Relaxed structures: amorphous SiO2/HfO2 with an oxide layer of 50% Lu and 50% Zr

Each slab has the added oxide between SiO2 below and HfO2 above. Learned potentials melted, quenched and relaxed it. DFT then relaxed only its middle, for up to 12 steps.

A slab (Hf24Lu4O110Si24Zr4), relaxed in r2SCAN:
166
Lattice="10.5 0 0 0 10.5 0 0 0 29" pbc="T T F"
O 4.412 6.795 5.143
O 7.144 5.593 5.244
O 6.762 8.245 5.282
O 9.366 8.758 5.291
O 7.743 0.365 5.476
O 1.712 7.989 5.473
O 9.973 4.476 5.725
O 1.966 5.513 5.679
Si 6.051 6.814 5.658
Si 2.872 6.86 5.863
Si 7.913 9.271 5.871
O 7.751 3.126 6.021
Si 8.308 4.665 6.048
Si 0.274 8.526 6.111
O 5.55 1.588 6.152
Si 7.18 1.645 6.352
Si 0.908 4.649 6.584
O 0.64 10.018 6.602
O 3.124 0.401 6.703
O 1.903 3.441 7.107
Si 4.538 0.977 7.27
O 5.881 6.712 7.269
O 10.245 7.582 7.31
O 8.402 5.485 7.445
O 3.268 7.054 7.441
O 7.734 9.245 7.52
Si 1.796 0.036 7.573
O 4.245 4.676 7.645
O 7.498 1.3 7.93
O 0.429 5.288 8.017
Si 4.544 6.226 8.027
Si 3.195 3.532 8.119
Si 9.655 6.299 8.095
O 5.365 10.351 8.12
O 4.045 2.17 8.228
O 1.057 1.199 8.467
Si 6.973 10.341 8.479
O 2.264 9.379 8.618
O 2.441 3.397 9.584
O 4.481 6.366 9.615
O 9.182 6.673 9.598
Si 1.628 1.978 9.773
O 7.213 10.103 10.048
Si 2.565 9.707 10.218
O 8.922 4.227 10.286
O 2.559 0.857 10.515
O 6.78 5.845 10.485
O 0.346 2.349 10.636
Si 8.352 5.718 10.616
O 3.977 9.192 10.832
O 8.394 1.695 10.91
Si 5.222 5.891 10.988
O 1.344 9.062 11.046
Si 9.403 2.919 11.094
Si 7.163 0.689 11.284
O 5.758 1.389 11.42
O 4.774 4.485 11.57
O 4.991 7.089 12.061
O 8.723 6.022 12.17
Si 4.313 8.545 12.315
Lu 4.547 2.656 12.512
O 0.971 6.854 12.469
O 9.686 3.222 12.632
Si 1.345 8.404 12.565
O 7.779 0.055 12.69
Lu 0.495 4.951 13.007
O 2.899 8.496 13.103
O 5.34 9.385 13.25
Lu 9.843 0.715 13.36
O 0.375 9.373 13.441
O 2.199 3.803 13.508
Si 8.181 6.173 13.714
O 7.604 7.642 14.017
O 5.987 2.592 14.071
O 7.246 4.92 14.178
O 3.49 1.692 14.29
Zr 6.979 9.579 14.346
O 9.61 5.782 14.451
O 0.771 1.866 14.621
Si 2.224 2.652 14.65
Si 7.154 3.41 14.835
O 8.535 2.558 14.978
O 8.931 10.299 15.088
O 6.273 0.1 16.002
Lu 4.895 1.787 16.032
O 2.637 3.243 16.141
Hf 9.973 1.929 16.318
O 6.504 3.492 16.334
O 0.662 7.256 16.309
Zr 10.005 8.968 16.32
O 0.076 3.825 16.449
Zr 9.81 5.776 16.478
O 0.601 0.135 16.583
O 8.421 7.297 16.586
O 3.434 1.232 17.719
O 8.51 1.911 17.839
O 8.635 9.429 17.813
Hf 1.822 3.829 17.907
O 8.418 5.178 17.976
O 3.02 5.552 17.985
O 3.043 8.847 18.078
O 5.865 1.879 18.171
O 0.711 2.005 18.186
O 5.876 5.425 18.168
O 0.524 5.502 18.213
Hf 7.11 7.056 18.236
O 5.999 8.781 18.156
Hf 1.868 0.076 18.339
Zr 7.032 0.123 18.268
O 0.519 8.819 18.272
Hf 7.001 3.637 18.379
Hf 1.845 7.186 18.498
O 3.24 3.482 19.385
Hf 4.346 1.76 19.587
Hf 4.388 5.374 19.585
O 8.522 7.219 19.622
Hf 4.45 8.844 19.626
Hf 9.703 1.938 19.652
Hf 9.656 5.313 19.722
Hf 9.597 9.028 19.68
O 8.418 0.246 19.881
O 8.439 3.575 19.877
O 3.265 7.127 19.949
O 3.196 0.101 19.976
O 5.755 0.084 20.007
O 0.497 0.173 20.035
O 5.712 3.649 20.055
O 0.48 3.705 20.076
O 0.526 7.113 20.134
O 5.775 7.108 20.073
O 9.856 1.89 21.74
O 9.855 5.389 21.74
O 9.855 8.89 21.74
O 4.602 1.892 21.764
O 4.601 5.391 21.763
O 4.601 8.89 21.764
O 1.884 1.884 21.949
O 7.129 1.893 21.947
O 1.883 5.386 21.946
O 7.128 5.391 21.948
O 1.884 8.886 21.949
O 7.127 8.892 21.95
Hf 0.77 0.135 22.228
Hf 6.014 0.142 22.245
Hf 0.77 3.635 22.225
Hf 6.014 3.641 22.246
Hf 0.769 7.136 22.225
Hf 6.014 7.14 22.245
Hf 3.349 1.885 23.347
Hf 8.606 1.89 23.328
Hf 3.349 5.385 23.345
Hf 8.606 5.389 23.327
Hf 3.35 8.885 23.347
Hf 8.605 8.889 23.327
O 4.645 0.139 23.719
O 9.897 0.14 23.695
O 4.645 3.639 23.721
O 9.9 3.637 23.696
O 4.645 7.136 23.72
O 9.899 7.14 23.694
O 2.201 0.135 23.768
O 7.458 0.143 23.762
O 2.202 3.635 23.763
O 7.46 3.642 23.764
O 2.201 7.135 23.763
O 7.46 7.14 23.762

A slab (Hf24Lu4O110Si24Zr4), relaxed in r2SCAN:
166
Lattice="10.5 0 0 0 10.5 0 0 0 29" pbc="T T F"
O 4.008 6.889 5.162
O 0.987 2.714 5.3
O 1.86 5.415 5.289
O 1.375 8.033 5.346
O 0.278 0.039 5.493
O 5.607 4.732 5.533
O 6.736 7.254 5.547
O 9.162 8.438 5.7
Si 2.464 6.873 5.759
O 5.872 1.86 5.883
Si 0.933 4.253 5.922
Si 5.41 6.345 5.857
O 9.908 4.815 6.027
Si 0.179 8.973 5.999
O 6.916 9.828 6.146
Si 1.073 1.298 6.152
Si 6.163 3.413 6.35
Si 7.649 8.38 6.338
O 2.594 0.757 6.373
O 7.766 3.491 6.369
Si 6.219 0.589 6.88
Si 8.824 4.387 7.168
O 2.664 7.051 7.379
O 1.383 4.031 7.451
O 5.21 6.527 7.455
O 4.829 0.07 7.576
O 0.377 8.959 7.598
O 0.527 1.597 7.682
Si 3.307 0.58 7.828
O 8.032 5.595 7.848
O 5.564 3.476 7.851
O 7.77 8.082 7.948
O 7.292 1.156 7.993
Si 3.836 6.4 8.306
Si 0.557 3.048 8.43
O 9.531 3.603 8.408
O 3.46 4.846 8.429
O 3.392 2.081 8.451
Si 4.21 3.451 8.714
O 2.446 10.055 8.79
Si 7.81 6.779 8.913
Si 1.115 9.171 9.024
Si 7.23 1.238 9.607
O 3.957 7.142 9.682
O 1.136 2.879 9.919
O 6.57 6.41 9.923
O 1.181 7.84 9.854
O 9.007 7.008 9.999
O 0.429 10.212 10.131
O 5.994 0.393 10.248
O 8.601 0.713 10.23
O 7.065 2.73 10.213
O 4.58 3.53 10.291
Lu 2.544 6.964 11.117
Si 9.672 10.412 11.075
Si 5.882 3.24 11.18
O 2.003 5.009 11.224
Si 1.39 3.582 11.376
Si 6.385 6.167 11.513
Si 9.059 7.434 11.555
O 3.802 10.438 11.576
Si 5.344 0.41 11.739
O 9.019 9.071 11.724
O 6.446 4.579 11.895
O 10.401 3.561 12.091
O 5.35 2.057 12.237
O 4.965 6.651 12.156
O 10.28 0.914 12.257
O 2.298 2.544 12.325
O 7.602 7.004 12.267
O 10.27 6.819 12.405
Zr 2.12 0.417 12.455
O 1.273 9.169 12.831
O 6.171 10.052 12.793
Si 9.871 2.351 13.005
O 8.299 2.396 13.325
O 2.726 6.824 13.359
Si 4.233 6.258 13.592
O 4.136 4.649 13.787
Hf 0.79 7.612 13.966
O 3.071 0.743 14.173
Zr 3.83 2.747 14.208
O 0.219 2.31 14.388
Lu 7.078 9.073 14.354
O 5.12 7.016 14.721
O 5.57 2.494 15.117
O 9.72 8.261 15.094
Zr 7.585 2.5 15.187
O 7.602 0.473 15.474
O 1.066 5.651 15.514
O 2.011 8.241 15.475
O 5.354 9.488 15.627
O 2.516 3.001 15.846
Hf 0.406 3.775 15.799
O 8.93 3.831 15.864
Lu 3.165 9.916 15.99
O 7.373 7.758 16.221
Hf 5.412 7.481 16.689
Hf 2.312 6.805 16.784
Hf 6.026 0.527 16.876
O 4.111 5.742 16.883
Hf 9.2 7.962 16.982
O 4.153 1.047 17.122
O 1.736 0.251 17.401
O 3.707 8.278 17.374
O 6.857 2.304 17.485
Hf 2.531 2.121 17.683
O 0.608 3.082 17.704
O 0.646 7.59 17.669
O 6.463 9.615 18.135
O 6.036 6.383 18.349
O 9.191 9.46 18.323
O 9.08 6.489 18.507
O 3.722 3.377 18.69
Zr 4.249 5.207 18.848
O 2.382 6.032 18.767
Lu 0.681 9.881 19
Hf 7.01 2.684 19.416
Hf 0.482 6.384 19.425
O 8.674 1.411 19.5
O 8.501 4.099 19.514
Hf 10.169 2.823 19.574
Hf 7.478 6.073 19.654
Hf 7.643 9.939 19.679
O 0.993 1.291 19.895
O 6.04 4.509 20.03
O 6.269 0.942 20.097
O 0.699 4.494 20.112
O 7.239 8.011 20.183
O 0.917 8.107 20.16
O 4.723 2.778 21.728
O 9.973 2.781 21.717
O 4.723 6.277 21.728
O 9.977 6.283 21.714
O 4.719 9.785 21.729
O 9.973 9.792 21.714
O 2.005 2.782 21.919
O 7.251 2.779 21.922
O 2.005 6.279 21.916
O 7.251 6.282 21.914
O 2.002 9.783 21.921
O 7.249 9.782 21.915
Hf 0.888 1.034 22.202
Hf 6.134 1.031 22.211
Hf 0.89 4.53 22.199
Hf 6.138 4.53 22.208
Hf 0.892 8.031 22.197
Hf 6.136 8.031 22.209
Hf 3.474 2.779 23.314
Hf 8.728 2.78 23.305
Hf 3.474 6.277 23.312
Hf 8.727 6.282 23.299
Hf 3.473 9.78 23.315
Hf 8.726 9.782 23.3
O 2.327 1.032 23.735
O 4.77 1.03 23.69
O 7.581 1.029 23.733
O 10.022 1.034 23.677
O 2.326 4.531 23.735
O 4.771 4.526 23.684
O 7.582 4.534 23.73
O 10.021 4.532 23.67
O 2.329 8.028 23.73
O 4.772 8.029 23.684
O 7.583 8.033 23.728
O 10.024 8.034 23.667

A slab (Hf24Lu4O110Si24Zr4), relaxed in r2SCAN:
166
Lattice="10.5 0 0 0 10.5 0 0 0 29" pbc="T T F"
O 7.545 0.778 5.275
O 10.329 0.141 5.391
O 1.851 8.677 5.503
O 4.796 1.503 5.619
O 2.401 5.958 5.721
O 2.276 0.732 5.769
O 6.737 3.185 5.787
Si 8.825 0.057 6.003
Si 6.364 1.635 6.032
O 4.416 7.71 6.004
O 8.548 8.969 5.998
Si 1.202 10.078 6.096
O 6.147 5.694 6.199
Si 2.773 7.508 6.156
O 2.776 3.269 6.279
Si 3.366 1.736 6.386
O 0.393 4.509 6.735
Si 2.027 4.667 6.688
Si 6.69 4.343 6.899
O 9.346 6.672 6.939
Si 5.548 6.995 6.96
Si 8.456 7.984 7.264
O 8.212 4.478 7.442
O 8.913 0.657 7.535
O 6.854 7.806 7.472
O 6.475 1.238 7.614
Si 9.656 5.201 7.55
O 0.888 9.844 7.687
O 2.497 7.604 7.756
O 3.584 1.217 7.901
O 5.593 3.934 8.041
O 2.55 5.073 8.177
O 4.798 6.534 8.32
Si 7.773 1.135 8.597
O 9.142 8.653 8.568
Si 3.217 6.475 8.666
Si 0.05 9.358 8.989
O 10.115 5.268 9.098
Si 3.62 1.525 9.455
O 7.486 2.642 9.472
Si 5.981 3.327 9.511
O 2.574 2.723 9.671
O 7.593 0.177 9.847
O 10.486 0.221 9.866
O 5.094 2.029 9.912
O 10.115 2.731 9.907
O 0.698 8.33 10.121
O 3.047 6.545 10.215
O 3.382 0.229 10.397
Si 10.105 4.293 10.379
O 5.749 4.28 10.82
Si 10.402 1.442 10.909
Si 2.068 3.204 11.139
O 1.061 4.467 11.132
O 8.906 4.644 11.358
O 4.345 8.536 11.432
Lu 7.263 1.293 11.551
Si 3.498 7.172 11.609
O 1.293 1.881 11.696
Si 4.08 10.097 11.712
Si 0.678 8.123 11.753
O 3.393 3.601 11.946
O 9.245 1.307 11.982
Si 4.746 4.483 12.133
O 5.424 0.312 12.24
O 4.375 6.048 12.342
O 2.108 7.522 12.317
O 10.056 7.174 12.364
O 0.662 9.623 12.464
Zr 8.857 5.652 13.097
O 3.17 10.317 13.085
O 7.26 6.598 13.248
O 5.33 3.955 13.52
Si 1.627 10.113 13.674
O 7.452 0.801 13.938
O 8.12 3.841 13.915
Lu 5.122 0.271 14.474
O 1.183 0.931 14.454
O 5.001 8.468 14.621
O 1.704 8.827 14.719
O 8.6 8.788 14.716
Lu 6.823 7.413 15.069
Si 8.065 10.244 15.072
Zr 7.946 2.51 15.209
O 9.593 6.081 15.177
O 2.957 3.095 15.269
Hf 4.668 4.064 15.414
O 5.77 2.276 15.696
O 3.117 6.046 15.724
Lu 10.43 8.035 15.722
O 9.155 0.66 15.823
Hf 1.21 2.41 15.827
O 9.867 3.268 15.79
Zr 3.43 8.033 15.752
O 6.166 5.514 15.884
O 6.68 10.111 15.958
O 3.816 10.402 16.064
Hf 9.961 5.044 16.844
O 1.275 4.139 17.191
O 7.635 7.35 17.24
O 7.759 2.09 17.344
O 2.234 8.728 17.34
O 1.044 1.121 17.367
O 0.697 6.62 17.352
O 4.492 4.496 17.514
O 4.518 7.146 17.521
O 9.925 9.03 17.495
Hf 5.995 0.841 17.623
Zr 2.826 0.171 17.801
Hf 2.576 5.612 17.787
Hf 6.276 5.977 17.884
Hf 9.466 0.62 18.01
O 3.997 1.819 18.028
O 8.295 4.758 17.97
O 4.877 9.874 18.446
O 7.591 10.262 18.481
Hf 8.162 8.348 18.997
Hf 7.85 3.135 19.134
Hf 0.784 8.267 19.071
Hf 4.477 3.361 19.198
O 6.161 2.017 19.325
O 9.52 2.17 19.251
O 2.509 7.069 19.316
Hf 4.244 8.2 19.257
O 6.245 7.49 19.412
O 2.874 4.518 19.54
O 6.165 4.638 19.545
O 9.684 7.178 19.517
O 2.587 9.765 19.633
O 9.872 9.896 19.663
O 0.959 3.484 21.272
O 4.46 3.484 21.27
O 7.962 3.486 21.268
O 0.952 8.735 21.265
O 4.461 8.734 21.265
O 7.971 8.736 21.265
O 0.959 0.762 21.459
O 4.46 0.759 21.461
O 7.962 0.762 21.456
O 0.957 6.01 21.461
O 4.459 6.009 21.462
O 7.96 6.011 21.457
Hf 2.707 10.148 21.748
Hf 6.213 10.147 21.747
Hf 2.707 4.894 21.755
Hf 6.21 4.895 21.752
Hf 9.708 4.893 21.753
Hf 9.71 10.143 21.75
Hf 0.956 7.482 22.849
Hf 4.46 7.481 22.849
Hf 7.961 7.481 22.848
Hf 0.959 2.228 22.855
Hf 4.46 2.231 22.852
Hf 7.962 2.229 22.85
O 2.71 3.524 23.228
O 6.211 3.523 23.223
O 9.706 3.521 23.226
O 2.706 8.774 23.216
O 6.212 8.774 23.217
O 9.71 8.773 23.228
O 2.709 1.082 23.276
O 6.211 1.082 23.275
O 9.71 1.078 23.277
O 2.708 6.335 23.277
O 6.21 6.333 23.275
O 9.707 6.33 23.277

A slab (Hf24Lu4O110Si24Zr4), relaxed in r2SCAN:
166
Lattice="10.5 0 0 0 10.5 0 0 0 29" pbc="T T F"
O 3.939 5.173 5.344
O 6.318 6.711 5.321
O 8.316 8.392 5.5
O 9.181 1.003 5.641
O 1.421 1.264 5.575
O 1.202 4.577 5.64
O 3.978 0.631 5.776
O 8.992 4.563 5.838
O 10.44 6.802 5.847
O 5.67 9.144 5.808
O 0.269 9.429 5.776
O 6.534 1.057 6
Si 5.37 5.598 6.013
Si 6.825 8.054 6.083
Si 0.126 0.5 6.159
O 6.305 4.277 6.169
Si 2.709 4.539 6.232
Si 9.786 8.22 6.206
Si 10.389 5.257 6.32
Si 2.78 1.459 6.444
Si 5.329 0.082 6.45
O 3.137 3.019 6.529
Si 7.97 1.132 6.723
Si 7.769 4.099 6.828
O 8.038 2.604 7.358
O 4.993 6.322 7.414
O 2.613 5.385 7.616
O 7.034 8.044 7.711
O 0.086 0.824 7.771
O 9.595 8.329 7.822
O 8.042 10.459 7.835
O 2.591 0.856 7.945
O 10.423 5.112 7.955
O 5.168 0.045 8.073
O 7.86 4.992 8.177
Si 8.206 8.943 8.4
Si 3.793 6.082 8.457
Si 1.27 0.757 8.872
Si 9.235 4.966 9.047
O 3.696 7.536 9.226
O 1.452 9.764 9.414
Si 5.347 0.795 9.547
O 4.134 4.905 9.523
O 4.411 2.125 9.723
O 6.864 1.409 9.94
O 8.861 3.547 9.89
O 8.362 8.654 10.016
O 1.085 1.792 10.069
O 9.162 6.101 10.165
O 4.891 9.913 10.354
Si 4.54 3.627 10.458
Si 4.169 8.465 10.492
Si 7.482 2.854 10.56
O 6.171 3.817 10.633
O 0.408 7.839 10.63
Si 9.325 7.567 10.801
Si 1.253 9.162 10.88
O 2.755 8.727 11.36
Si 1.189 1.321 11.629
O 4.864 7.593 11.671
O 0.499 10.323 11.749
O 3.65 3.678 11.789
O 2.717 0.967 11.986
O 7.948 2.72 12.125
O 9.229 7.517 12.429
O 0.641 2.563 12.465
O 5.225 1.092 12.761
Si 3.728 0.836 13.244
O 0.093 5.367 13.17
Zr 3.606 7.606 13.222
Zr 9.467 3.515 13.429
Si 10.449 6.972 13.419
O 1.395 7.826 13.377
Lu 2.356 3.822 13.456
O 3.386 5.726 13.805
Lu 6.558 2.247 13.892
O 3.503 9.816 13.981
O 8.584 1.536 14.316
O 3.216 1.984 14.309
O 8.042 4.174 14.607
O 4.904 7.713 14.821
O 0.372 3.333 14.857
O 10.108 7.463 14.938
O 0.133 10.365 14.916
O 5.538 3.844 15.181
Si 9.136 0.384 15.307
O 5.527 0.883 15.438
Hf 1.361 8.83 15.385
O 8.111 9.566 15.412
Hf 4.893 9.548 15.696
O 2.466 7.216 15.85
Zr 3.872 5.881 15.896
O 2.709 4.113 15.966
Lu 4.27 2.488 16.177
Hf 7.183 4.501 16.432
Hf 8.908 8.11 16.513
Zr 0.734 3.808 16.672
O 3.127 9.636 16.686
O 9.135 0.948 16.841
O 8.441 6.223 16.838
O 5.712 5.897 16.909
O 0.252 8.697 17.063
O 9.101 3.744 17.262
O 6.346 2.88 17.459
O 5.562 9.281 17.599
O 0.592 5.53 17.747
O 0.787 2.212 17.863
O 3.518 5.787 18.1
O 3.773 2.037 18.258
O 8.315 8.675 18.419
Hf 9.134 1.93 18.5
Hf 9.166 5.453 18.734
Hf 3.618 9.275 18.69
O 7.253 5.089 18.785
Hf 5.383 5.773 18.944
O 7.37 0.919 19.107
Hf 5.614 2.155 19.126
Lu 0.401 9.141 19.132
O 2.206 0.018 19.245
O 2.298 7.89 19.186
Hf 6.733 9.477 19.231
Hf 1.812 5.902 19.271
Hf 2.017 2.068 19.395
O 2.205 3.994 19.618
O 5.112 7.697 19.62
O 4.931 0.193 19.706
O 10.078 0.58 19.683
O 9.727 3.769 19.702
O 10.188 7.07 19.661
O 4.986 3.948 19.761
O 0.931 2.16 21.32
O 6.181 2.161 21.322
O 0.932 5.67 21.317
O 6.182 5.666 21.321
O 0.933 9.168 21.319
O 6.182 9.167 21.321
O 3.654 2.171 21.515
O 8.903 2.171 21.515
O 3.655 5.67 21.516
O 8.903 5.67 21.514
O 3.654 9.169 21.514
O 8.905 9.169 21.515
Hf 4.77 0.42 21.804
Hf 10.02 0.42 21.802
Hf 4.769 3.92 21.808
Hf 10.017 3.922 21.804
Hf 4.769 7.421 21.805
Hf 10.02 7.42 21.802
Hf 2.184 2.167 22.904
Hf 7.434 2.167 22.906
Hf 2.183 5.669 22.903
Hf 7.434 5.669 22.906
Hf 2.183 9.168 22.904
Hf 7.435 9.168 22.905
O 0.89 0.42 23.276
O 3.331 0.419 23.328
O 6.141 0.42 23.277
O 8.582 0.419 23.328
O 0.891 3.921 23.273
O 3.331 3.919 23.331
O 6.141 3.919 23.279
O 8.582 3.921 23.331
O 0.89 7.421 23.276
O 3.331 7.419 23.329
O 6.141 7.423 23.277
O 8.583 7.418 23.33

A slab (Hf24Lu4O110Si24Zr4), relaxed in r2SCAN:
166
Lattice="10.5 0 0 0 10.5 0 0 0 29" pbc="T T F"
O 1.486 5.811 5.025
O 1.448 0.438 5.319
O 2.027 2.975 5.281
O 0.643 8.482 5.381
O 9.312 0.175 5.7
O 3.98 1.221 5.696
Si 1.259 4.335 5.738
O 10.128 4.132 5.778
O 6.756 0.891 5.862
Si 1.515 7.2 5.934
O 5.111 9.277 5.943
Si 0.287 9.986 5.941
Si 2.407 1.551 6.015
O 3.102 7.544 6.148
Si 5.26 0.381 6.267
Si 8.188 0.898 6.674
Si 4.492 8.036 6.826
O 8.543 2.497 7.001
Si 9.067 4.085 7.033
O 7.865 5.227 6.955
O 5.612 6.841 7.021
O 1.867 4.511 7.242
O 0.76 6.857 7.34
O 2.063 1.444 7.645
O 0.387 9.993 7.564
Si 6.961 6.324 7.82
O 5.217 0.581 7.868
O 8.077 10.421 8.019
Si 0.943 5.465 8.161
O 10.018 4.666 8.284
O 7.754 7.709 8.253
O 4.125 8.691 8.283
Si 0.948 0.635 8.565
Si 7.75 9.156 8.974
Si 4.861 9.972 8.976
O 10.365 1.739 9.171
O 6.703 5.504 9.179
O 1.639 5.66 9.59
O 6.284 9.454 9.585
O 8.314 3.349 9.821
O 1.461 10.404 9.873
O 8.88 9.045 10.14
Si 9.738 2.709 10.344
Si 7.124 4.399 10.298
O 3.973 10.327 10.261
O 5.694 3.63 10.529
O 0.387 3.764 10.848
Si 1.673 4.726 10.917
Si 2.549 9.926 10.944
O 3.038 3.868 11.071
O 2.245 8.307 11.16
O 9.394 1.926 11.727
Si 4.55 3.721 11.671
O 7.619 5.064 11.652
Si 8.968 8.705 11.71
O 1.661 5.841 12.136
O 10.25 7.716 12.051
Si 1.361 7.46 12.223
O 7.432 8.337 12.164
O 2.471 0.1 12.376
O 4.706 2.305 12.474
O 9.316 10.003 12.582
O 4.821 4.948 12.706
Si 8.775 0.989 12.866
O 7.155 1.155 12.853
Si 5.789 1.746 13.54
O 4.932 8.156 13.521
Si 6.569 8.267 13.544
Lu 7.179 4.862 13.618
O 2.084 7.777 13.709
Lu 3.958 6.248 14.144
Lu 3.288 9.827 14.083
O 7.202 6.905 14.21
O 9.068 4.169 14.286
O 5.027 0.597 14.4
O 9.394 1.205 14.374
O 6.28 2.982 14.47
O 7.035 9.28 14.732
O 1.092 9.938 15.059
O 5.335 5.294 15.395
O 10.097 7.218 15.357
Si 10.302 0.349 15.523
Zr 1.29 7.926 15.745
Zr 8.197 7.771 15.842
Zr 9.611 3.315 15.863
O 2.631 6.279 15.992
O 0.32 1.72 16.231
O 3.632 9.356 16.243
O 9.338 9.772 16.345
Zr 5.933 3.758 16.435
Lu 5.681 10.324 16.369
O 7.921 2.659 16.541
O 7.933 5.886 16.557
O 4.605 2.324 16.727
O 6.961 8.612 17.287
O 1.542 7.96 17.783
O 2.03 3.983 17.974
O 9.731 4.081 18.027
Hf 3.017 5.879 17.956
O 7.11 0.687 18.094
O 4.566 4.528 18.055
O 4.57 0.335 18.232
O 2.049 0.671 18.17
O 9.314 7.624 18.223
Hf 3.214 2.334 18.275
O 7.076 4.068 18.331
O 4.212 7.561 18.293
Hf 8.429 5.726 18.45
Hf 3.111 9.377 18.358
Hf 8.435 9.562 18.442
O 9.628 0.749 18.494
Hf 8.292 2.344 18.646
O 1.648 5.988 19.499
Hf 0.631 4.112 19.645
Hf 0.414 7.679 19.641
O 6.887 6.141 19.662
Hf 5.817 0.572 19.774
Hf 0.667 0.664 19.757
Hf 5.657 4.251 19.777
Hf 5.576 7.668 19.779
O 1.701 2.418 19.946
O 1.656 9.328 19.89
O 6.908 9.31 19.864
O 4.38 2.475 19.976
O 6.89 2.324 20.084
O 9.705 5.836 20.141
O 9.65 2.595 20.2
O 9.636 9.344 20.17
O 4.341 9.379 20.212
O 4.415 5.879 20.264
O 0.286 0.664 21.838
O 5.54 0.654 21.85
O 0.288 4.161 21.841
O 5.543 4.157 21.847
O 0.291 7.658 21.842
O 5.544 7.649 21.853
O 3.013 0.65 22.034
O 8.259 0.664 22.041
O 3.013 4.149 22.035
O 8.261 4.166 22.046
O 3.017 7.648 22.041
O 8.261 7.661 22.045
Hf 4.129 2.401 22.327
Hf 9.375 2.414 22.326
Hf 4.131 5.897 22.331
Hf 9.377 5.913 22.331
Hf 4.129 9.4 22.332
Hf 9.374 9.413 22.325
Hf 1.539 0.652 23.422
Hf 6.791 0.659 23.435
Hf 1.54 4.15 23.425
Hf 6.79 4.16 23.437
Hf 1.541 7.65 23.426
Hf 6.792 7.657 23.439
O 0.247 2.409 23.798
O 2.688 2.398 23.848
O 5.496 2.409 23.804
O 0.245 5.908 23.804
O 2.686 5.897 23.849
O 5.493 5.901 23.812
O 0.244 9.413 23.796
O 2.684 9.399 23.849
O 5.493 9.406 23.811
O 7.939 2.411 23.857
O 7.939 5.913 23.863
O 7.936 9.411 23.854
